Relaxed structures: amorphous Ta50Ti42Zr8 oxide

A learned potential made each cell by melting and quenching, and DFT then relaxed it at 0 K.

A cell of the glass, with its volume free (O70Ta16Ti13Zr2), relaxed in r2SCAN+rVV10:
101
Lattice="10.8913 0 0 0 10.8913 0 0 0 10.8913" pbc="T T T"
O 2.058 4.87 0.001
Ta 9.276 2.027 0.436
O 10.276 3.502 0.651
Ta 7.366 6.615 0.66
O 9.214 5.988 0.882
O 2.118 10.867 1.126
O 10.452 0.614 1.397
O 4.867 1.051 1.356
Ti 3.101 1.696 1.488
O 6.848 4.962 1.514
Ti 2.025 8.832 1.561
O 3.964 3.497 1.695
O 0.522 5.552 1.702
Ta 2.511 5.014 1.912
O 6.299 7.647 1.854
O 8.123 1.704 1.952
O 4.35 5.77 1.973
O 1.629 3.004 2.096
O 2.413 7.097 2.132
O 7.004 10.073 2.281
Ti 5.519 4.288 2.517
O 0.475 9.133 2.52
Ta 6.127 0.795 2.739
O 3.391 9.349 2.794
Ti 9.986 5.96 2.852
O 8.606 7.245 2.919
Zr 4.415 7.554 2.935
O 6.366 2.75 3.132
Ta 10.617 10.723 3.162
O 3.052 1.254 3.281
O 9.129 4.384 3.287
Ta 7.595 8.683 3.489
O 10.171 1.84 3.686
Ta 8.481 2.667 3.704
O 2.245 4.747 3.767
O 9.119 9.869 3.776
O 5.027 0.129 4.05
Zr 1.549 2.549 4.027
O 0.117 6.582 4.192
O 5.844 8.279 4.217
O 1.167 0.34 4.331
O 5.501 4.877 4.298
O 7.48 0.943 4.364
Ta 3.152 10.443 4.568
O 3.71 6.81 4.651
O 1.842 8.92 4.993
O 3.303 3.151 5.122
Ti 3.4 5.205 5.279
O 7.925 3.177 5.488
O 0.453 3.451 5.465
O 7.736 8.476 5.497
O 7.775 5.828 5.663
O 4.167 9.255 5.655
Ta 0.927 7.514 5.755
Ti 6.622 4.542 5.876
O 10.195 8.369 6.037
O 9.225 0.557 6.145
O 3.225 0.795 6.103
Ti 5.828 8.671 6.156
Ta 7.273 1.043 6.307
O 1.885 5.755 6.256
O 5.752 2.277 6.365
Ti 8.816 7.22 6.501
Ti 4.032 2.739 6.707
O 4.654 4.691 6.711
O 10.3 5.908 6.776
O 6.453 10.354 6.775
Ta 0.453 4.369 7.055
O 5.842 7.191 7.208
O 0.947 0.959 7.442
O 2.305 3.551 7.497
O 1.447 8.019 7.648
O 9.95 3.062 7.685
Ta 10.013 0.945 7.782
Ti 2.769 0.391 7.898
O 6.891 4.515 7.856
O 7.983 1.653 8.005
O 3.875 9.737 8.126
O 8.669 7.573 8.233
O 3.695 1.837 8.443
Ti 5.328 5.841 8.501
O 9.687 10.084 8.551
Ti 8.283 3.585 8.65
O 3.83 6.893 8.759
Ta 2.77 8.435 8.906
O 0.796 4.411 9.056
O 1.814 10.356 9.254
Ta 2.638 3.575 9.44
O 4.31 4.371 9.356
O 9.223 4.864 9.487
Ta 9.67 8.489 9.623
O 10.338 1.287 9.858
O 0.003 7.008 9.904
O 6.389 6.307 9.984
O 7.909 2.719 10.265
O 2.273 2.087 10.577
Ti 0.85 0.14 10.687
Ta 10.779 5.259 10.658
O 8.297 8.293 10.839
O 2.699 8.403 10.797
O 0.086 9.413 10.827

A cell of the glass, with its volume free (O72Ta16Ti13Zr3), relaxed in r2SCAN+rVV10:
104
Lattice="11.012 0 0 0 11.012 0 0 0 11.012" pbc="T T T"
O 10.984 1.388 0.079
O 9.245 6.276 0.118
O 6.009 3.012 0.152
O 2.344 7.444 0.186
O 2.325 0.728 0.559
O 9.535 3.616 0.796
O 5.283 0.53 0.925
O 9.826 10.515 1.248
O 8.274 8.553 1.267
Zr 6.122 9.565 1.446
O 4.882 5.12 1.498
Ti 0.543 0.35 1.56
Ta 2.545 8.355 1.812
O 1.107 9.452 1.841
Ta 8.984 6.796 1.9
O 3.951 9.613 1.905
Ta 3.669 0.816 2.1
O 3.874 2.641 2.223
O 0.996 4.142 2.33
Ti 10.34 3.311 2.37
O 10.718 6.367 2.515
O 7.867 5.591 2.661
O 10.78 1.59 2.767
O 6.065 7.992 2.754
Ti 8.986 9.824 2.833
O 7.388 10.532 2.822
O 1.922 0.575 3
Ta 4.738 4.222 3.075
O 2.41 6.995 3.067
Ti 1.125 5.594 3.36
O 6.346 3.317 3.518
O 9.14 3.667 3.623
O 9.064 8.05 3.573
O 4.439 0.459 3.791
O 5.639 5.681 3.986
O 10.266 10.4 3.997
O 3.087 4.507 4.142
Ta 7.551 4.559 4.44
Ta 5.928 7.589 4.555
Zr 0.587 0.667 4.724
O 4.66 9.003 4.812
O 0.45 4.829 4.911
O 7.716 6.455 5.109
O 0.021 7.508 5.357
O 7.254 8.789 5.363
O 2.261 10.624 5.463
Ta 4.217 10.787 5.534
O 1.34 2.621 5.632
Ta 9.174 7.738 5.594
O 9.997 1.687 5.669
Ti 2.245 4.286 5.752
O 8.889 4.244 5.947
O 4.423 1.982 5.967
O 6.417 4.276 6.045
O 2.298 6.328 6.066
O 5.99 10.944 6.123
O 5.067 6.674 6.178
Ta 10.487 3.414 6.28
O 0.222 10.781 6.632
O 9.133 9.19 6.803
Ti 0.588 6.703 7.01
O 3.443 8.997 7.037
Ta 7.329 9.978 6.978
O 9.641 6.571 7.135
Ti 3.601 7.227 7.172
O 3.353 4.085 7.255
O 0.758 4.638 7.339
O 8.168 0.616 7.386
Ti 5.959 5.307 7.418
O 3.491 0.426 7.527
Ti 9.953 0.708 7.64
Ta 1.906 10.27 7.56
O 0.863 8.48 7.696
Ta 4.404 2.31 7.777
O 10.225 2.497 8.036
O 7.359 6.28 8.054
O 6.364 9.111 8.258
O 2.285 6.587 8.528
O 5.506 3.888 8.556
O 4.824 6.728 8.574
O 1.064 0.657 8.696
O 5.674 1.252 8.874
Zr 2.185 4.508 9.033
O 10.98 6.513 9.108
O 3.004 2.476 9.153
Ta 9.035 6.264 9.179
O 9.667 10.67 9.202
O 9.059 4.412 9.252
O 2.277 9.554 9.401
Ti 6.199 7.601 9.481
O 8.289 8.113 9.625
Ta 1.282 7.992 9.681
O 0.779 3.422 10.004
Ti 1.559 1.644 10.106
O 8.288 1.895 10.113
Ti 9.772 2.981 10.156
O 3.579 4.874 10.32
O 6.577 5.958 10.431
Ta 6.533 1.343 10.514
O 10.805 8.655 10.617
Ta 9.105 9.612 10.596
Ti 5.337 4.687 10.722
O 5.552 8.463 10.869
O 7.37 10.561 10.901

A cell of the glass, with its volume free (O72Ta16Ti14Zr2), relaxed in r2SCAN+rVV10:
104
Lattice="10.9393 0 0 0 10.9393 0 0 0 10.9393" pbc="T T T"
Ti 8.405 6.689 0.065
Ta 8.002 2.366 0.178
O 9.908 5.619 0.215
O 5.229 9.241 0.316
Ti 6.784 10.426 0.296
O 5.175 3.641 0.433
O 8.377 9.521 0.427
O 1.379 5.399 0.701
O 4.13 6.331 0.676
O 0.128 9.957 0.738
O 3.17 1.717 0.779
O 9.373 1.224 1.002
O 6.466 1.3 1.024
O 6.942 7.466 1.234
O 0.054 3.137 1.327
Ti 0.127 6.457 1.641
O 9.332 7.387 1.635
Ta 4.653 2.372 1.711
O 8.125 3.428 1.768
Ta 5.347 6.825 1.949
O 1.071 7.902 2.293
O 6.915 10.115 2.291
O 2.574 10.229 2.421
Ti 8.177 8.628 2.452
Ta 0.795 9.741 2.497
Ti 10.06 2.233 2.597
O 4.759 0.607 2.779
O 3.575 3.307 2.943
O 6.09 5.358 2.876
O 10.786 5.439 2.987
O 4.569 8.138 3.013
O 9.592 9.57 3.019
O 0.101 0.77 3.105
O 8.59 1.134 3.444
O 6.24 2.511 3.356
Ta 6.681 0.599 3.549
Ti 4.052 9.87 3.489
Ta 7.468 4.131 3.593
O 9.324 3.445 3.968
O 7.347 8.242 4.084
O 0.874 3.509 4.281
Ti 2.636 3.322 4.519
O 8.387 5.666 4.473
O 0.567 9.659 4.476
Ta 9.744 10.839 4.634
O 5.59 10.322 4.654
Ta 10.474 4.952 4.85
O 10.663 6.973 4.982
O 3.149 9.582 5.016
O 7.781 10.763 5.131
O 3.312 4.794 5.343
O 6.819 3.957 5.366
O 3.194 1.935 5.627
O 10.618 1.041 5.768
Ti 0.326 8.378 5.84
Ta 6.815 9.047 5.775
O 9.69 9.462 6.134
O 0.761 5.097 6.276
O 5.134 8.534 6.334
Ta 7.499 5.499 6.377
O 5.642 6.046 6.435
O 9.278 4.53 6.484
O 2.05 7.416 6.585
O 7.849 7.479 6.636
Ta 3.189 8.971 6.825
Ta 4.157 5.053 7.015
O 5.882 1.118 7.073
O 1.401 9.819 7.085
O 4.806 3.385 7.193
Ta 4.003 1.568 7.328
O 10.542 7.575 7.578
O 7.48 9.827 7.554
Zr 0.185 0.525 7.666
O 8.668 1.678 7.716
O 0.055 2.642 7.714
O 3.96 10.548 7.739
Ta 0.865 6.122 7.915
O 2.087 1.265 8.009
Ti 9.518 3.39 8.042
Ti 8.973 8.579 7.977
O 7.402 4.777 8.139
O 2.545 5.028 8.083
Ti 7.209 0.733 8.217
O 3.822 8.216 8.628
O 10.68 4.945 8.831
O 9.915 10.023 8.822
O 4.76 5.33 9.057
O 3.98 2.073 9.199
O 8.498 7.584 9.421
O 6.83 2.608 9.544
O 1.684 6.834 9.514
O 5.877 10.812 9.514
Ti 6.202 4.36 9.636
Ta 4.292 9.712 9.656
O 0.356 0.992 9.867
Ta 2.275 1.58 9.994
O 9.408 3.191 10.044
O 8.092 0.585 10.055
O 1.8 3.501 10.109
Zr 2.897 5.435 10.206
O 2.768 10.583 10.21
Ti 9.877 10.771 10.616
Ti 0.087 4.12 10.759
O 7.252 5.267 10.771

A cell of the glass, with its volume free (O72Ta16Ti13Zr3), relaxed in r2SCAN+rVV10:
104
Lattice="11.1946 0 0 0 11.1946 0 0 0 11.1946" pbc="T T T"
O 3.326 8.275 -0.001
O 8.024 9.542 0.045
O 10.224 7.742 0.067
O 7.763 2.796 0.246
Ta 6.306 5.342 0.227
O 0.49 4.391 0.43
O 2.727 2.857 0.609
Ta 6.497 10.602 0.603
Ti 0.946 2.571 0.791
O 8.113 5.36 0.854
O 1.096 7.339 1.08
Zr 4.555 2.636 1.19
O 4.931 0.552 1.326
O 10.264 1.939 1.496
O 7.685 0.43 1.57
O 5.051 4.675 1.578
Ti 2.727 8.028 1.666
O 10.958 10.051 1.925
Ti 10.789 8.279 1.973
O 5.827 9.456 1.985
O 6.393 6.641 2.119
O 1.348 1.297 2.236
Zr 8.262 2.248 2.189
O 10.294 6.053 2.313
Ta 8.255 6.576 2.383
O 8.954 8.287 2.401
O 3.349 6.59 2.527
O 3.121 9.577 2.512
Ti 10.787 0.575 2.638
O 6.282 2.694 2.627
Ti 4.659 10.464 2.914
Ti 4.903 5.923 3.139
O 3.653 2.566 3.161
O 0.87 3.64 3.357
O 9.131 3.768 3.367
O 9.239 1.001 3.638
Ta 10.625 4.756 3.647
O 0.695 7.964 3.614
Ta 2.039 1.885 3.991
O 5.403 0.727 4.121
O 8.138 6.119 4.179
O 4.917 4.538 4.34
O 2.946 0.271 4.38
O 0.325 0.8 4.445
Ta 5.431 2.725 4.4
O 5.27 7.163 4.395
O 5.136 9.666 4.65
O 7.122 2.829 5.201
O 10.562 5.886 5.203
Ti 0.423 7.625 5.347
O 9.825 8.318 5.426
Ti 9.927 0.979 5.502
O 1.894 2.743 5.679
Ta 4.403 0.011 5.761
O 8.837 10.809 5.868
O 4.4 2.058 5.969
Ta 8.669 6.824 5.952
Ta 5.172 8.1 6
O 9.551 2.638 6.154
O 7.116 7.82 6.164
O 1.564 6.615 6.402
O 3.623 9.374 6.364
O 4.157 6.715 6.692
O 0.697 9.095 6.652
Ta 7.872 3.192 6.941
O 8.299 5.195 6.926
O 2.884 0.364 7.073
O 5.719 10.978 7.126
O 10.786 0.298 7.241
Zr 9.764 9.623 7.177
O 6.022 3.946 7.333
Ta 2.734 2.335 7.387
Ti 2.203 9.642 7.582
O 3.092 4.354 7.69
O 9.41 7.323 7.701
Ti 2.66 6.242 7.773
O 7.467 1.624 7.884
O 5.518 8.547 8.117
O 1.177 2.024 8.336
O 8.058 9.686 8.436
O 2.867 8.163 8.525
Ti 6.378 10.253 8.641
O 4.163 2.399 8.703
O 8.572 3.612 8.826
Ta 4.894 4.195 8.759
Ti 8.518 5.804 8.87
Ta 0.214 0.464 9.128
O 1.729 10.53 9.1
O 4.204 6.039 9.162
O 10.447 9.787 9.208
O 1.47 6.148 9.449
O 6.704 5.145 9.502
Ta 4.505 7.946 9.743
O 9.609 1.039 9.811
Ta 8.067 1.981 9.765
O 10.027 5.551 9.777
O 8.011 7.271 9.789
O 6.708 0.532 10.067
Ti 9.073 8.717 10.101
O 5.403 9.669 10.255
O 5.267 3.659 10.64
O 0.773 1.326 10.741
Ta 0.297 6.078 10.838
O 5.637 7.024 10.982

A cell of the glass, with its volume free (O67Ta14Ti13Zr3), relaxed in r2SCAN+rVV10:
97
Lattice="10.6427 0 0 0 10.6427 0 0 0 10.6427" pbc="T T T"
O 2.702 6.871 0.16
O 7.969 3.708 0.327
Ta 9.037 5.314 0.268
Ti 5.991 4.403 0.427
O 4.39 0.773 0.496
Zr 2.343 4.887 0.589
O 0.153 4.69 0.866
Ti 7.623 1.821 1.032
O 7.029 5.873 0.977
O 4.388 4.785 1.315
O 6.803 8.429 1.283
Ti 5.127 9.709 1.264
Ta 2.537 1.029 1.367
O 9.233 1.286 1.435
O 3.067 9.701 1.385
O 2.647 3.033 1.545
O 0.6 8.565 1.506
Ta 10.03 10.078 1.61
Ta 2.353 7.817 1.712
O 6.74 0.325 1.795
O 6.157 3 1.952
O 4.365 7.805 2.143
O 0.945 0.486 2.191
O 9.159 6.189 2.153
O 1.867 5.953 2.333
Ti 4.403 3.177 2.461
Ti 7.436 6.777 2.553
O 8.805 9.349 2.779
O 3.767 1.426 3.005
Zr 0.17 4.958 3.096
O 5.141 9.947 3.236
O 9.306 3.567 3.419
O 6.959 5.483 3.724
Ta 7.194 10.105 3.69
O 2.405 8.009 3.772
O 6.552 8.055 3.791
O 8.149 1.096 3.936
O 4.366 3.92 4.067
Ta 4.549 8.058 4.078
O 1.344 3.819 4.25
O 10.552 6.492 4.326
Ti 3.992 0.447 4.67
O 0.172 9.525 4.661
Ta 8.788 2.641 4.913
Ti 5.724 4.787 4.892
O 4.728 6.385 4.851
O 2.152 0.813 4.991
O 6.794 3.024 5.141
Ta 0.956 7.796 5.131
O 6.054 0.196 5.234
O 3.905 9.37 5.313
O 8.043 9.448 5.356
O 10.444 1.803 5.482
O 4.28 1.907 5.809
Zr 1.938 2.869 5.84
Ti 0.617 0.136 5.881
O 2.186 6.623 6.011
O 9.021 4.175 6.108
Ti 6.076 1.776 6.34
O 5.942 8.078 6.63
O 10.22 7.333 6.716
O 1.548 9.085 6.698
Ti 6.889 9.593 6.713
O 8.048 1.312 6.804
O 5.634 4.77 6.786
O 3.23 4.05 6.896
O 0.772 4.551 7.051
O 1.537 1.421 7.338
Ta 9.605 5.529 7.265
O 7.82 6.198 7.36
O 10.203 10.347 7.588
O 5.709 0.192 7.675
Ta 2.274 5.742 7.667
Ta 5.946 6.526 7.758
O 4.012 6.49 7.914
O 6.116 2.605 7.981
Ti 0.553 8.613 8.124
O 7.886 9.512 8.349
Ti 8.652 0.711 8.398
Ta 4.542 3.724 8.357
O 3.828 1.896 8.584
O 1.106 6.864 8.654
Ti 0.885 0.831 8.888
O 9.94 1.703 9.146
O 9.529 4.982 9.075
O 2.884 4.506 9.315
O 5.713 5.055 9.291
O 6.336 7.467 9.317
Ta 5.353 1.05 9.392
O 1.231 9.663 9.386
O 7.344 1.235 9.869
O 5.795 9.807 10.133
O 5.247 2.912 10.215
Ta 7.572 8.601 10.168
O 8.825 7.16 10.258
O 1.779 1.445 10.364
O 9.164 9.772 10.592

A cell of the glass, with its volume free (O70Ta16Ti13Zr2), relaxed in r2SCAN+rVV10:
101
Lattice="11.1087 0 0 0 11.1087 0 0 0 11.1087" pbc="T T T"
Zr 8.056 9.558 0.07
Ta 4.474 4.796 0.216
O 5.731 10.583 0.177
O 2.813 5.795 0.291
Ti 4.934 1.281 0.472
Ti 10.81 2.969 0.502
O 4.163 3.074 0.672
O 8.407 0.332 1.029
O 6.533 2.039 1.097
O 1.502 7.696 1.259
O 9.464 8.645 1.257
O 4.268 8.203 1.502
Ta 0.267 9.007 1.509
O 3.747 0.553 1.793
O 9.744 4.01 1.844
O 4.892 5.578 1.949
O 0.291 2.245 2.125
Zr 3.033 6.786 2.243
O 7.384 9.419 2.26
Ti 7.889 0.025 2.734
O 7.442 6.891 2.801
O 0.888 10.295 2.764
O 2.449 4.88 3.031
O 10.643 7.81 3.032
O 4.646 2.672 3.072
O 6.133 0.519 3.248
Ti 6.55 2.566 3.242
O 8.405 1.922 3.289
Ta 10.075 2.942 3.323
O 6.97 4.323 3.271
Ta 8.665 8.242 3.277
Ti 4.239 0.724 3.444
O 9.369 10.259 3.613
Ta 6.046 5.911 3.722
O 4.553 7.273 3.899
O 2.07 7.788 3.951
Ta 3.343 3.719 4.141
Ti 0.005 10.78 4.29
O 10.831 1.381 4.41
O 3.896 10.188 4.353
O 2.934 1.699 4.496
O 9.488 6.769 4.732
Ti 0.253 7.334 4.72
O 10.405 4.087 4.817
O 4.691 4.791 4.774
O 7.667 8.731 4.886
O 6.22 2.369 5.027
Ta 3.546 8.53 4.996
O 6.867 6.329 5.401
O 11.096 9.029 5.37
O 2.138 3.673 5.661
O 1.009 6.038 5.677
O 1.311 11.024 5.795
Ti 8.7 5.812 6.099
O 7.992 0.867 6.182
Ti 1.831 1.705 6.154
O 8.01 4.075 6.315
O 4.956 8.197 6.322
Ta 0.406 4.365 6.524
Ti 6.951 8.151 6.456
Ta 7.101 2.551 6.696
O 2.545 8.661 6.676
O 0.319 2.438 6.824
O 8.475 7.321 7.172
Ta 0.744 9.566 7.179
O 10.042 5.367 7.291
O 3.025 1.752 7.53
O 7.189 9.68 7.482
O 10.172 10.594 7.456
O 5.46 2.982 7.552
O 0.02 8.027 7.798
Ta 8.41 11.076 7.802
O 6.01 6.967 8.068
O 1.237 4.533 8.231
Ta 4.154 7.738 8.189
O 7.883 1.863 8.406
O 2.604 6.769 8.622
O 1.551 10.622 8.567
Ta 4.164 2.5 8.864
Ti 9.706 7.212 8.869
O 4.338 9.382 8.952
O 3.611 4.181 9.474
O 8.344 6.121 9.531
O 9.144 8.679 9.637
Ta 1.551 5.545 9.793
Ti 6.657 6.58 9.786
O 8.116 11.059 9.757
O 5.738 1.863 9.872
O 0.051 6.593 9.928
O 4.595 7.156 10.094
O 3.383 1.193 10.16
Ta 1.716 0.074 10.325
O 6.145 4.951 10.487
Ti 7.695 1.656 10.581
O 0.634 1.533 10.68
O 9.108 2.627 10.749
O 6.648 8.173 10.828
O 0.784 4.2 10.941
Ta 4.635 9.011 10.989
O 0.305 10.022 11.041
O 2.937 9.877 11.097
